Relaxed point defects in Na2BaHgSb2 (Pmc21)

Each is one defect in a periodic cell, named by the atoms that it adds and removes. Nearby atoms may have rearranged, and its site needn't be the most stable one. Unless it was free, the lattice is the bulk crystal's, which may come from another functional.

One Sb vacancy (Ba8Hg8Na16Sb15, charge +3), relaxed in r2SCAN+rVV10:
47
Lattice="0 9.0006 -8.4322 0 -9.0006 -8.4322 -9.7298 0 -8.4322" pbc="T T T"
Na -7.285 0.114 -22.195
Sb -9.695 1.339 -20.011
Hg -7.253 2.75 -19.287
Na -7.293 -0.596 -18.277
Na -2.461 -0.63 -18.346
Ba -9.719 -3.974 -18.086
Na -4.786 1.477 -16.881
Sb -7.282 3.217 -16.194
Sb -9.713 -1.394 -15.772
Sb -4.922 -1.378 -15.756
Hg -7.342 6.085 -15.298
Hg -2.505 -2.798 -15.157
Hg -7.328 -2.379 -14.675
Na -2.355 0.626 -14.115
Na -7.265 0.769 -14.079
Ba -4.81 4.005 -13.833
Ba -4.884 -4.984 -13.694
Na -0.098 -1.516 -12.64
Na -4.857 -1.417 -12.631
Na -4.764 7.487 -12.627
Sb -7.302 5.794 -12.002
Sb -7.304 -3.267 -11.892
Sb -2.473 -3.281 -11.949
Sb -2.404 5.746 -11.928
Sb -4.844 -7.67 -11.547
Sb -4.897 1.411 -11.475
Sb -9.635 1.426 -11.412
Hg -7.244 2.938 -11.376
Hg -2.408 -6.195 -10.979
Hg -2.371 2.783 -10.978
Na -7.316 -0.648 -9.905
Na -2.418 -0.61 -9.937
Ba -4.833 5.024 -9.65
Ba -4.825 -3.962 -9.52
Ba -0.018 5.01 -9.521
Na -4.817 1.364 -8.457
Na -0.053 1.466 -8.461
Na -0.083 -7.64 -8.392
Sb -2.3 -5.701 -7.749
Sb -2.56 3.248 -7.745
Sb -4.929 -1.359 -7.278
Sb -0.017 7.601 -7.287
Hg -2.449 -2.773 -6.767
Na -2.536 0.593 -5.713
Ba -0.074 3.966 -5.402
Ba -0.033 -4.938 -5.26
Na -0.014 -1.383 -4.181

One Sb vacancy (Ba8Hg8Na16Sb15, charge -3), relaxed in r2SCAN+rVV10:
47
Lattice="0 9.0006 -8.4322 0 -9.0006 -8.4322 -9.7298 0 -8.4322" pbc="T T T"
Na -7.083 0.376 -22.422
Sb -7.343 -2.506 -20.538
Hg -7.67 2.456 -19.508
Na -6.944 -0.517 -18.296
Ba -9.497 -3.994 -18.032
Na -9.711 1.57 -17.134
Na -4.887 1.514 -16.725
Sb -7.317 -5.862 -15.962
Sb -7.354 3.325 -16.046
Sb -9.716 -1.282 -15.923
Sb -4.979 -1.461 -15.815
Sb -0.186 -1.22 -15.615
Hg -2.538 -2.857 -15.131
Hg -7.39 6.316 -15.146
Hg -7.426 -2.932 -15.037
Na -2.791 0.554 -14.248
Na -7.347 0.654 -14.016
Ba -4.883 -5.103 -13.667
Ba -9.655 4.076 -13.568
Ba -4.989 4.077 -13.612
Na -4.9 -1.554 -12.702
Na -4.609 7.703 -12.714
Na -0.242 -1.037 -12.421
Sb -7.356 -3.251 -11.953
Sb -2.405 5.717 -11.955
Sb -2.434 -3.278 -11.851
Sb -4.652 1.246 -11.609
Sb -4.776 -7.576 -11.352
Hg -7.263 2.871 -11.103
Hg -1.942 2.315 -10.994
Hg -2.326 -6.21 -10.899
Na -7.205 -0.462 -10.2
Na -2.408 8.44 -10.084
Na -2.732 -0.805 -9.804
Ba -4.943 4.87 -9.704
Ba -4.941 -4.085 -9.548
Ba -0.019 5.139 -9.489
Na -0.018 -7.515 -8.532
Na -4.823 1.505 -8.47
Sb -2.408 -5.686 -7.657
Sb -2.387 3.304 -7.61
Sb -4.831 -1.361 -7.408
Hg -2.392 -2.824 -6.648
Na -2.172 0.691 -5.663
Ba -0.05 -5.347 -5.089
Na -0.025 -1.593 -4.384
Sb -0.029 1.163 -3.193

One Sb vacancy (Ba8Hg8Na16Sb15, charge +1), relaxed in r2SCAN+rVV10:
47
Lattice="0 9.0006 -8.4322 0 -9.0006 -8.4322 -9.7298 0 -8.4322" pbc="T T T"
Sb -9.699 -1.227 -23.905
Na -9.712 -1.385 -20.845
Hg -7.737 2.468 -19.505
Na -2.485 -0.482 -18.434
Na -7.037 -0.674 -18.218
Ba -9.714 -4.017 -17.953
Ba -9.619 5.286 -17.894
Na -9.717 1.58 -17.166
Na -9.693 -7.559 -16.894
Na -4.906 1.518 -16.886
Sb -7.271 -5.747 -16.14
Sb -7.333 3.274 -16.099
Sb -4.908 -1.295 -15.701
Hg -7.401 -2.792 -15.086
Hg -2.449 -2.739 -15.073
Hg -7.316 6.161 -15.094
Na -2.689 0.532 -14.29
Na -6.995 -8.478 -14.222
Na -7.408 0.609 -14.175
Ba -9.71 -5.233 -13.663
Ba -4.875 -5.04 -13.741
Ba -4.851 3.939 -13.74
Ba -9.728 3.969 -13.695
Na -9.715 -1.499 -12.78
Na -4.784 7.478 -12.706
Na -4.878 -1.482 -12.641
Sb -7.322 -3.206 -12.024
Sb -2.436 -3.273 -11.928
Sb -2.361 5.728 -11.926
Sb -7.264 5.759 -11.913
Sb -4.844 -7.712 -11.539
Sb -9.627 1.273 -11.529
Sb -4.674 1.344 -11.507
Hg -2.367 -6.263 -11.015
Hg -7.206 2.838 -10.904
Hg -2.599 3.095 -10.707
Na -7.172 -0.505 -10.047
Na -2.752 -0.858 -9.73
Ba -4.935 -4.102 -9.597
Ba -4.904 5.17 -9.466
Na -4.807 1.518 -8.428
Sb -2.368 3.326 -7.756
Sb -2.399 -5.772 -7.707
Sb -0.038 -1.256 -7.457
Sb -4.86 -1.408 -7.367
Hg -2.426 -2.891 -6.809
Na -2.386 0.595 -5.736

One Sb vacancy (Ba8Hg8Na16Sb15, charge -1), relaxed in r2SCAN+rVV10:
47
Lattice="0 9.0006 -8.4322 0 -9.0006 -8.4322 -9.7298 0 -8.4322" pbc="T T T"
Hg -7.704 2.492 -19.511
Na -2.524 -0.513 -18.504
Na -6.957 -0.742 -18.208
Ba -9.72 -3.973 -17.925
Ba -9.712 5.187 -17.925
Na -9.709 1.576 -17.193
Na -9.728 -7.527 -16.879
Na -4.894 1.522 -16.848
Sb -7.296 -5.726 -16.123
Sb -7.344 3.301 -16.08
Sb -4.889 -1.375 -15.782
Sb -0.012 -1.236 -15.497
Hg -7.422 -2.811 -15.08
Hg -2.466 -2.82 -15.1
Hg -7.337 6.192 -15.112
Na -7.005 -8.462 -14.248
Na -2.71 0.548 -14.222
Na -7.323 0.646 -14.087
Ba -4.901 -5.006 -13.728
Ba -4.87 3.998 -13.725
Na -4.938 -1.449 -12.669
Na -4.78 7.548 -12.685
Na -0.026 -1.263 -12.377
Sb -7.356 -3.195 -11.987
Sb -2.378 5.762 -12.001
Sb -2.458 -3.206 -11.895
Sb -7.286 5.824 -11.893
Sb -4.874 -7.618 -11.511
Sb -9.675 1.334 -11.515
Sb -4.841 1.397 -11.506
Hg -2.389 -6.231 -11.002
Hg -1.994 2.306 -11.033
Hg -7.275 2.847 -10.979
Na -7.209 -0.504 -10.074
Na -2.737 -0.752 -9.773
Ba -4.954 -4.074 -9.581
Ba -4.745 4.948 -9.585
Na -4.82 1.522 -8.419
Sb -2.415 -5.723 -7.68
Sb -2.364 3.299 -7.656
Sb -0.017 -1.222 -7.468
Sb -4.865 -1.382 -7.374
Hg -2.394 -2.801 -6.637
Na -2.384 0.668 -5.667
Ba -0.007 4.017 -5.246
Ba -0.018 -5.287 -5.141
Na -0.002 -1.47 -4.35

One Sb vacancy (Ba8Hg8Na16Sb15, charge +2, atomic moments summing to 0.2 μB), loosely relaxed in r2SCAN+rVV10:
47
Lattice="0 9.0006 -8.4322 0 -9.0006 -8.4322 -9.7298 0 -8.4322" pbc="T T T"
Na -7.289 0.211 -22.274
Sb -9.7 1.333 -19.993
Hg -7.256 2.78 -19.302
Na -7.281 -0.58 -18.29
Na -2.405 -0.601 -18.318
Ba -9.679 -3.954 -18.022
Na -4.791 1.499 -16.872
Na -9.636 -7.548 -16.811
Sb -7.281 3.231 -16.18
Sb -9.722 -1.36 -15.748
Sb -4.895 -1.333 -15.741
Hg -7.34 6.123 -15.27
Hg -2.505 -2.824 -15.156
Hg -7.313 -2.552 -14.831
Na -2.367 0.616 -14.137
Na -7.263 0.691 -14.094
Ba -4.828 3.983 -13.814
Ba -9.711 -4.968 -13.725
Ba -4.92 -5.013 -13.722
Na -4.856 -1.45 -12.64
Na -0.089 -1.515 -12.64
Na -4.783 7.488 -12.638
Sb -7.306 5.771 -11.997
Sb -7.303 -3.26 -11.898
Sb -2.464 -3.29 -11.942
Sb -2.416 5.729 -11.927
Sb -4.845 -7.67 -11.531
Sb -4.885 1.382 -11.485
Sb -9.666 1.394 -11.443
Hg -7.252 2.892 -11.302
Hg -2.399 -6.178 -10.965
Hg -2.383 2.794 -10.965
Na -7.316 -0.657 -9.933
Na -2.477 -0.568 -9.893
Ba -4.871 5.047 -9.582
Ba -4.831 -3.954 -9.517
Ba -0.014 5.014 -9.51
Na -0.033 1.476 -8.456
Na -5.009 1.461 -8.421
Sb -2.559 3.216 -7.753
Sb -2.307 -5.71 -7.748
Sb -4.908 -1.338 -7.294
Sb -0.029 7.624 -7.305
Hg -2.433 -2.803 -6.764
Na -2.533 0.591 -5.738
Ba -0.068 3.949 -5.389
Na -0.01 -1.423 -4.201

One Ba vacancy (Ba7Hg8Na16Sb16, charge -2), loosely relaxed in r2SCAN+rVV10:
47
Lattice="0 9.0006 -8.4322 0 -9.0006 -8.4322 -9.7298 0 -8.4322" pbc="T T T"
Na -7.493 0.786 -22.519
Sb -9.69 1.376 -19.993
Hg -7.26 2.872 -19.576
Na -7.36 -0.592 -18.331
Na -2.418 -0.611 -18.336
Ba -9.714 5.006 -18.086
Ba -9.716 -3.964 -17.85
Na -4.867 1.475 -16.829
Sb -7.289 -5.757 -16.147
Sb -7.308 3.283 -16.147
Sb -4.975 -1.379 -15.739
Hg -2.501 -2.782 -15.167
Hg -7.348 6.204 -15.175
Hg -7.507 -2.981 -15.001
Na -7.321 0.541 -14.116
Na -2.13 0.873 -14.041
Ba -4.866 -5.039 -13.737
Ba -4.911 3.972 -13.743
Na -4.782 -1.472 -12.681
Na -0.002 -1.508 -12.65
Na -4.951 7.521 -12.655
Sb -7.253 -3.234 -11.959
Sb -2.491 5.76 -11.966
Sb -2.408 -3.287 -11.901
Sb -7.343 5.707 -11.898
Sb -4.841 -7.666 -11.511
Sb -9.716 1.245 -11.53
Sb -4.841 1.347 -11.53
Hg -2.349 2.876 -11.223
Hg -2.367 -6.205 -10.809
Hg -7.285 2.795 -10.826
Na -7.333 -0.592 -9.911
Na -2.368 -0.585 -9.925
Ba -4.848 -3.944 -9.527
Ba -4.844 5.027 -9.533
Na -0.001 1.535 -8.474
Na -0.007 -7.458 -8.376
Na -4.839 1.47 -8.427
Sb -2.429 -5.719 -7.707
Sb -2.409 3.282 -7.706
Sb -0.02 -1.282 -7.362
Sb -4.845 -1.364 -7.284
Sb -0.04 7.65 -7.344
Hg -2.345 -2.932 -6.605
Na -2.396 0.544 -5.696
Ba -0.027 3.922 -5.271
Na -0.007 -1.736 -4.356

One Hg vacancy (Ba8Hg7Na16Sb16, charge -2), loosely relaxed in r2SCAN+rVV10:
47
Lattice="0 9.0006 -8.4322 0 -9.0006 -8.4322 -9.7298 0 -8.4322" pbc="T T T"
Na -7.291 0.579 -22.502
Na -7.281 -0.383 -18.538
Na -2.496 -0.584 -18.438
Ba -9.574 4.897 -18.058
Ba -9.719 -3.939 -17.938
Na -4.86 1.484 -16.921
Sb -7.29 -5.71 -16.135
Sb -7.299 3.178 -16
Sb -9.726 7.585 -15.798
Sb -4.838 -1.305 -15.746
Hg -2.468 -2.848 -15.153
Hg -7.344 -2.704 -15.065
Hg -7.344 6.081 -15.144
Na -7.277 0.576 -13.996
Na -2.339 0.631 -14.028
Ba -4.939 -5.053 -13.684
Ba -9.697 -5.042 -13.688
Ba -4.873 3.929 -13.707
Na -0.05 -1.512 -12.689
Na -4.809 -1.449 -12.66
Na -4.815 7.487 -12.698
Sb -7.305 -3.05 -12.026
Sb -2.455 -3.297 -11.9
Sb -2.419 5.712 -11.908
Sb -7.303 5.778 -11.903
Sb -4.737 -7.716 -11.586
Sb -0.053 1.295 -11.575
Sb -4.854 1.349 -11.458
Sb -9.67 1.361 -11.458
Hg -2.379 -6.203 -10.977
Hg -2.401 2.802 -10.983
Hg -7.251 2.845 -10.907
Na -7.28 -0.566 -10.003
Na -2.372 -0.577 -9.994
Ba -5.006 -4.13 -9.619
Ba -4.84 5.075 -9.498
Na -0.002 1.479 -8.473
Na 0 -7.532 -8.384
Na -4.867 1.469 -8.385
Sb -2.431 -5.734 -7.694
Sb -2.426 3.264 -7.701
Sb -4.937 -1.42 -7.382
Sb -0.095 -1.315 -7.322
Hg -2.51 -2.847 -6.759
Na -2.53 0.619 -5.611
Ba -0.026 3.938 -5.273
Na -0.053 -1.43 -4.237

One interstitial Sb atom (Ba8Hg8Na16Sb17, charge +1), loosely relaxed in r2SCAN+rVV10:
49
Lattice="0 9.0006 -8.4322 0 -9.0006 -8.4322 -9.7298 0 -8.4322" pbc="T T T"
Na -9.57 -1.425 -21.248
Sb -9.588 1.3 -19.797
Hg -7.196 2.872 -19.473
Na -7.294 -0.61 -18.372
Ba -9.695 5.041 -18.004
Na -9.637 -7.442 -17.156
Na -4.955 1.51 -17.083
Na -9.679 1.545 -16.788
Sb -7.369 -5.667 -16.194
Sb -7.255 3.34 -16.189
Sb -5.01 -1.354 -15.882
Sb -9.561 7.708 -15.914
Sb -2.36 0.453 -15.588
Hg -2.458 -2.787 -15.274
Hg -7.47 -2.86 -15.106
Hg -7.116 6.115 -14.997
Na -7.189 -8.359 -14.159
Na -7.453 0.606 -14.208
Ba -4.88 -4.925 -13.827
Ba -4.793 3.732 -13.773
Na -5.047 -1.412 -12.794
Na -2.443 0.316 -12.677
Na -4.822 7.459 -12.672
Sb -2.441 -3.043 -12.068
Sb -7.368 -3.285 -12.015
Sb -2.444 5.617 -11.969
Sb -7.266 5.723 -11.983
Sb -4.828 -7.618 -11.699
Sb -4.977 1.313 -11.333
Hg -2.389 -6.089 -11.108
Hg -7.36 2.848 -10.972
Hg -2.385 2.754 -10.773
Na -2.458 8.519 -10.157
Na -7.315 -0.608 -9.987
Ba -4.86 -3.866 -9.629
Ba 0 -3.795 -9.601
Na -2.449 -0.641 -9.56
Ba -4.872 5.009 -9.587
Na -4.923 1.509 -8.31
Sb -2.427 -5.661 -7.949
Sb -2.423 3.284 -7.743
Sb -4.807 -1.363 -7.323
Sb -0.103 -1.265 -7.282
Hg -2.453 -2.852 -6.58
Na -2.419 0.664 -5.695
Ba -0.006 4.06 -5.376
Ba -0.099 -5.267 -5.33
Na -0.069 -1.554 -4.247
Sb -0.019 1.369 -3.291

One interstitial Sb atom (Ba8Hg8Na16Sb17, charge +3), loosely relaxed in r2SCAN+rVV10:
49
Lattice="0 9.0006 -8.4322 0 -9.0006 -8.4322 -9.7298 0 -8.4322" pbc="T T T"
Na -7.329 0.701 -22.431
Hg -7.38 2.943 -19.338
Na -7.471 -0.581 -18.397
Na -9.42 -7.636 -16.99
Na -5.141 1.37 -16.979
Sb -2.397 -0.206 -16.635
Sb -7.274 -5.642 -16.181
Sb -2.414 2.716 -16.205
Sb -7.348 3.346 -16.187
Sb -4.917 -1.282 -15.43
Sb -0.02 -1.267 -15.355
Hg -7.55 -2.916 -15.064
Hg -7.052 6.032 -14.979
Hg -2.509 -2.94 -14.872
Na -7.346 0.643 -14.063
Ba -9.717 3.978 -13.75
Ba -4.953 -5.035 -13.733
Ba -4.804 3.789 -13.747
Na -2.417 0.643 -13.528
Na -9.658 -1.512 -12.801
Na -4.997 7.498 -12.801
Na -4.866 -1.5 -12.408
Na -0.02 -1.508 -12.344
Sb -2.464 5.699 -12.038
Sb -7.335 -3.251 -11.937
Sb -2.456 -3.31 -11.891
Sb -7.309 5.72 -11.948
Sb -5.044 -7.661 -11.597
Sb -9.598 1.328 -11.609
Sb -4.821 1.358 -11.413
Sb -0.012 1.372 -11.449
Hg -2.425 -6.297 -11.22
Hg -7.193 2.874 -10.932
Hg -2.391 2.816 -10.756
Na -7.098 -0.601 -10
Na -2.454 -0.631 -9.802
Ba -4.806 -4.111 -9.533
Ba -0.062 -4.106 -9.543
Ba -4.83 5.263 -9.513
Ba -0.036 5.322 -9.489
Na -4.873 1.587 -8.371
Na -0.025 1.605 -8.416
Sb -2.445 3.392 -7.75
Sb -4.869 -1.352 -7.462
Sb -0.061 -1.309 -7.455
Hg -2.477 -2.441 -6.394
Na -2.436 0.775 -5.874
Ba -0.097 -5.15 -5.317
Na -2.478 -0.379 -2.667

One interstitial Sb atom (Ba8Hg8Na16Sb17, charge -1), relaxed in r2SCAN+rVV10:
49
Lattice="0 9.0006 -8.4322 0 -9.0006 -8.4322 -9.7298 0 -8.4322" pbc="T T T"
Na -7.323 0.902 -22.042
Na -9.679 -1.484 -21.114
Sb -9.605 1.344 -19.84
Hg -7.072 2.9 -19.188
Na -7.236 -0.633 -18.251
Na -2.444 -0.629 -18.232
Ba -9.709 5.004 -17.952
Ba -9.668 -3.959 -17.938
Na -4.836 1.564 -16.871
Na -9.59 -7.615 -16.798
Sb -7.186 -5.802 -16.164
Sb -7.318 3.186 -16.137
Sb -4.851 -1.299 -15.821
Sb -0.22 -1.408 -15.691
Sb -9.457 -1.49 -15.612
Hg -7.157 -2.999 -15.3
Hg -2.528 -2.895 -15.22
Hg -7.503 5.99 -15.206
Na -7.262 0.512 -14.196
Na -2.461 0.51 -14.248
Ba -4.874 3.936 -13.777
Ba -9.544 -5.115 -13.71
Ba -4.837 -5.136 -13.67
Na -4.781 7.553 -13.08
Na -4.853 -1.589 -12.776
Na -9.697 -1.52 -12.593
Sb -7.249 5.735 -11.971
Sb -2.417 5.68 -11.974
Sb -7.219 -3.324 -11.86
Sb -2.438 -3.306 -11.913
Sb -4.829 1.299 -11.698
Sb -4.799 -7.778 -11.461
Hg -2.358 2.8 -11.114
Hg -7.234 2.856 -11.031
Hg -2.468 -6.106 -10.79
Na -2.352 -0.463 -10.424
Na -7.322 -0.457 -10.249
Ba -4.808 5.069 -9.553
Ba -4.777 -3.56 -9.288
Na -4.739 1.611 -8.678
Na -0.184 1.312 -8.321
Sb -2.355 -5.799 -7.693
Sb -2.437 3.318 -7.677
Sb -3.288 -0.797 -7.556
Sb -6.145 -0.718 -7.42
Hg -2.131 -3.09 -6.537
Na -2.289 0.937 -5.278
Ba -0.054 3.956 -5.273
Sb -0.005 1.353 -3.034

One interstitial Sb atom (Ba8Hg8Na16Sb17, charge -3), loosely relaxed in r2SCAN+rVV10:
49
Lattice="0 9.0006 -8.4322 0 -9.0006 -8.4322 -9.7298 0 -8.4322" pbc="T T T"
Sb -9.351 1.384 -19.861
Hg -7.058 2.913 -19.512
Na -7.159 -0.49 -18.568
Na -2.417 -0.453 -18.454
Ba -9.652 5.048 -17.877
Na -4.927 1.734 -17.072
Na -9.633 -7.404 -16.993
Na -9.524 1.421 -16.843
Sb -7.226 -5.67 -16.16
Sb -5.247 -1.06 -16.165
Sb -7.251 3.422 -16.048
Sb -9.54 7.817 -15.806
Hg -7.319 -2.839 -15.206
Hg -2.564 -2.742 -15.217
Hg -7.157 6.183 -14.996
Na -2.494 0.395 -14.833
Na -7.397 0.576 -14.544
Na -7.19 -8.334 -14.125
Ba -4.673 -4.985 -13.842
Ba -9.716 -5.091 -13.705
Ba -4.868 3.596 -13.502
Na -4.916 -1.603 -13.116
Na -0.131 -1.285 -12.709
Na -4.793 7.458 -12.602
Na -9.518 -1.338 -12.46
Sb -7.215 -3.324 -11.913
Sb -3.445 0.713 -11.948
Sb -2.355 5.749 -11.888
Sb -7.294 5.83 -11.933
Sb -4.696 -7.614 -11.667
Sb -2.487 -3.024 -11.704
Sb -6.275 0.802 -11.735
Hg -2.451 -5.848 -10.971
Hg -7.505 3.134 -10.882
Hg -2.151 2.884 -10.822
Ba -0.026 -3.811 -9.461
Na -7.301 -0.926 -9.481
Ba -4.846 -3.785 -9.418
Na -2.24 -0.583 -9.415
Ba -4.727 5.092 -9.43
Na -4.903 1.387 -8.949
Sb -2.388 2.819 -7.89
Sb -2.438 -5.669 -7.689
Sb -4.822 -1.209 -7.182
Sb -0.06 -1.377 -7.106
Hg -2.529 -2.868 -6.534
Na -2.382 0.576 -5.672
Ba -0.202 4.202 -5.397
Sb -0.199 1.611 -3.162

One interstitial Sb atom (Ba8Hg8Na16Sb17, charge +2, atomic moments summing to 0.4 μB), loosely relaxed in r2SCAN+rVV10:
49
Lattice="0 9.0006 -8.4322 0 -9.0006 -8.4322 -9.7298 0 -8.4322" pbc="T T T"
Sb -9.636 -1.306 -23.74
Na -7.312 0.707 -22.44
Sb -5.023 1.358 -19.916
Hg -7.414 2.94 -19.337
Na -7.398 -0.473 -18.318
Ba -9.706 -4.029 -17.957
Na -4.759 1.394 -16.861
Sb -2.421 -0.954 -16.723
Sb -7.308 -5.736 -16.188
Sb -7.307 3.263 -16.191
Sb -5.003 -1.304 -15.354
Hg -7.468 -2.96 -15.215
Hg -7.166 6.015 -15.119
Hg -2.479 -3.062 -14.736
Na -7.33 0.669 -14.026
Na -2.412 0.737 -13.88
Ba -4.991 -5.088 -13.695
Ba -9.672 3.892 -13.699
Ba -4.861 3.893 -13.718
Na -9.656 -1.481 -12.791
Na -4.992 7.532 -12.786
Na -4.867 -1.491 -12.341
Na -0.027 -1.488 -12.306
Sb -2.463 5.778 -12.106
Sb -2.452 -3.311 -11.88
Sb -7.352 -3.24 -11.921
Sb -7.294 5.732 -11.944
Sb -9.595 1.339 -11.48
Sb -4.787 1.388 -11.472
Sb -0.072 1.398 -11.478
Hg -2.409 -6.242 -10.999
Hg -7.147 2.893 -10.88
Hg -2.412 2.954 -10.889
Na -7.208 -0.507 -9.889
Na -2.458 -0.555 -9.834
Ba -4.885 -4.047 -9.551
Ba -4.792 5.276 -9.516
Ba -0.07 5.297 -9.485
Na -0.102 -7.606 -8.417
Na -4.869 1.592 -8.43
Na -0.034 1.602 -8.442
Sb -2.423 -5.707 -7.742
Sb -2.449 3.344 -7.707
Sb -4.904 -1.311 -7.414
Sb -0.004 -1.281 -7.414
Hg -2.485 -2.864 -6.826
Na -2.447 0.553 -5.991
Ba -0.047 -5.057 -5.305
Na -2.459 -0.301 -2.678

One interstitial Sb atom (Ba8Hg8Na16Sb17, charge -2, atomic moments summing to 0.5 μB), loosely relaxed in r2SCAN+rVV10:
49
Lattice="0 9.0006 -8.4322 0 -9.0006 -8.4322 -9.7298 0 -8.4322" pbc="T T T"
Sb -9.4 1.414 -19.854
Hg -7.083 2.909 -19.499
Na -7.159 -0.478 -18.488
Na -2.393 -0.485 -18.465
Ba -9.588 5.084 -17.935
Na -4.86 1.655 -17.056
Na -9.664 -7.439 -16.957
Na -9.667 1.505 -16.843
Sb -7.235 -5.669 -16.206
Sb -7.222 3.368 -16.102
Sb -5.008 -1.178 -16.038
Sb -9.608 7.733 -15.768
Hg -7.323 -2.81 -15.256
Hg -2.504 -2.729 -15.164
Hg -7.161 6.167 -15.046
Na -2.418 0.443 -14.656
Na -7.35 0.524 -14.587
Na -7.196 -8.365 -14.087
Ba -4.776 -4.997 -13.814
Ba -9.695 -5.068 -13.739
Ba -4.879 3.569 -13.51
Na -4.9 -1.585 -12.993
Na -0.147 -1.296 -12.663
Na -4.791 7.461 -12.676
Na -9.51 -1.327 -12.534
Sb -7.309 5.867 -11.954
Sb -7.209 -3.306 -11.943
Sb -2.339 5.791 -11.935
Sb -2.485 -3.14 -11.81
Sb -3.474 0.737 -11.781
Sb -4.75 -7.657 -11.665
Sb -6.304 0.828 -11.746
Hg -2.479 -5.936 -10.975
Hg -2.15 2.987 -10.87
Hg -7.53 3.141 -10.878
Ba -0.063 -3.841 -9.486
Na -7.312 -0.909 -9.49
Ba -4.803 5.107 -9.548
Ba -4.837 -3.825 -9.448
Na -2.291 -0.805 -9.446
Na -4.846 1.462 -8.911
Sb -2.402 3.229 -7.839
Sb -2.438 -5.677 -7.675
Sb -4.809 -1.196 -7.253
Sb -0.066 -1.338 -7.18
Hg -2.538 -2.88 -6.546
Na -2.399 0.677 -5.676
Ba -0.076 4.134 -5.348
Sb -0.211 1.559 -3.126

One interstitial Ba atom (Ba9Hg8Na16Sb16, charge +2), loosely relaxed in r2SCAN+rVV10:
49
Lattice="0 9.0006 -8.4322 0 -9.0006 -8.4322 -9.7298 0 -8.4322" pbc="T T T"
Na -7.333 0.508 -22.665
Na -9.599 -1.476 -21.093
Sb -9.641 1.341 -19.963
Hg -7.251 2.843 -19.315
Na -7.319 -0.769 -18.269
Na -9.676 -7.656 -16.818
Na -4.923 1.352 -16.819
Sb -7.324 -5.839 -16.261
Sb -7.257 3.185 -16.274
Sb -2.435 3.033 -15.924
Sb -4.883 -1.48 -15.822
Hg -7.313 6.13 -15.697
Hg -7.352 -2.896 -15.604
Hg -2.49 -2.952 -15.057
Na -7.23 0.514 -14.222
Na -2.421 0.299 -14
Ba -9.47 4.154 -13.871
Ba -9.616 -5.026 -13.765
Ba -5.157 -4.893 -13.833
Ba -5.024 3.972 -13.77
Na -2.425 -5.837 -12.657
Na -4.986 -1.493 -12.69
Na -9.527 -1.568 -12.548
Na -5.092 7.417 -12.542
Sb -2.437 -2.981 -12.059
Sb -2.453 5.733 -12.079
Sb -7.296 -3.306 -11.756
Sb -7.313 5.668 -11.746
Sb -4.855 -7.644 -11.55
Sb -4.917 1.301 -11.542
Hg -2.406 2.683 -11.458
Hg -7.277 2.818 -10.899
Hg -2.414 -6.999 -10.122
Na -2.433 -0.514 -10.082
Na -7.294 -0.703 -9.883
Na -2.458 7.951 -9.662
Ba -4.681 -4.07 -9.646
Ba -0.153 -4.092 -9.645
Ba -4.724 4.825 -9.565
Ba -0.134 4.828 -9.587
Na -4.842 1.403 -8.442
Na -0.015 1.41 -8.432
Sb -0.015 -1.483 -7.354
Sb -2.43 3.13 -7.445
Sb -0.03 7.524 -7.374
Sb -4.875 -1.481 -7.348
Hg -2.473 -3.063 -6.85
Ba -2.438 0.156 -5.489
Sb -0.003 1.387 -3.14

One interstitial Ba atom (Ba9Hg8Na16Sb16, charge +1, atomic moments summing to 0.4 μB), loosely relaxed in r2SCAN+rVV10:
49
Lattice="0 9.0006 -8.4322 0 -9.0006 -8.4322 -9.7298 0 -8.4322" pbc="T T T"
Na -7.276 0.557 -22.633
Na -9.596 -1.456 -21.089
Sb -9.67 1.355 -19.954
Hg -7.28 2.871 -19.347
Na -7.326 -0.743 -18.3
Na -9.673 -7.665 -16.878
Na -4.93 1.333 -16.868
Sb -7.34 -5.837 -16.263
Sb -7.247 3.19 -16.273
Sb -2.43 3.026 -16.022
Sb -4.921 -1.481 -15.804
Sb -9.711 7.547 -15.782
Hg -7.277 6.132 -15.667
Hg -7.384 -2.898 -15.602
Hg -2.482 -2.911 -15.049
Na -7.314 0.551 -14.197
Na -2.426 0.375 -14.032
Ba -5.142 -4.875 -13.854
Ba -9.481 4.156 -13.882
Ba -9.66 -5.031 -13.803
Ba -4.969 3.979 -13.811
Na -4.995 -1.465 -12.691
Na -9.536 -1.572 -12.575
Na -2.425 -5.849 -12.451
Na -5.077 7.417 -12.547
Sb -2.438 -2.952 -12.067
Sb -2.444 5.753 -12.016
Sb -7.302 -3.284 -11.771
Sb -7.307 5.673 -11.767
Sb -9.642 1.381 -11.664
Sb -4.955 -7.632 -11.645
Sb -4.888 1.325 -11.531
Hg -2.408 2.732 -11.41
Hg -7.265 2.827 -10.934
Hg -2.433 -7.421 -10.084
Na -2.418 -0.501 -10.07
Na -7.295 -0.679 -9.905
Ba -4.682 -4.096 -9.639
Ba -0.157 -4.115 -9.638
Ba -4.76 4.832 -9.551
Ba -0.096 4.851 -9.55
Na -2.449 7.762 -9.498
Na -4.849 1.418 -8.429
Na -0.017 1.435 -8.427
Sb -4.857 -1.465 -7.363
Sb -0.023 -1.445 -7.396
Sb -2.428 3.15 -7.429
Hg -2.456 -3.084 -6.871
Ba -2.438 0.177 -5.468
